Relaxed structures from a DFT study of the 180° domain wall on (11-20) in wurtzite MgS

They can include metastable forms and reference structures, such as a clean host or a free molecule. Learned potentials proposed many of the starting structures, and made any amorphous part.

The unit cell (MgS), relaxed in r2SCAN+rVV10:
{"group": "P6_3mc", "cell": {"a": 3.898, "c": 6.619}, "sites": [["Mg", "2b", "1/3", "2/3", 0.0658], ["S", "2b", "1/3", "2/3", 0.4342]]}

The unit cell (MgS), relaxed in LDA:
{"group": "P6_3mc", "cell": {"a": 3.866, "c": 6.56}, "sites": [["Mg", "2b", "1/3", "2/3", 0.0658], ["S", "2b", "1/3", "2/3", 0.4342]]}

The unit cell (MgS), relaxed in HSE06:
{"group": "P6_3mc", "cell": {"a": 3.91, "c": 6.63}, "sites": [["Mg", "2b", "1/3", "2/3", 0.0655], ["S", "2b", "1/3", "2/3", 0.4345]]}

The unit cell (MgS), relaxed in r2SCAN:
{"group": "P6_3mc", "cell": {"a": 3.907, "c": 6.633}, "sites": [["Mg", "2b", "1/3", "2/3", 0.0657], ["S", "2b", "1/3", "2/3", 0.4343]]}

The unit cell (MgS), relaxed in PBEsol:
{"group": "P6_3mc", "cell": {"a": 3.905, "c": 6.619}, "sites": [["Mg", "2b", "1/3", "2/3", 0.0656], ["S", "2b", "1/3", "2/3", 0.4344]]}
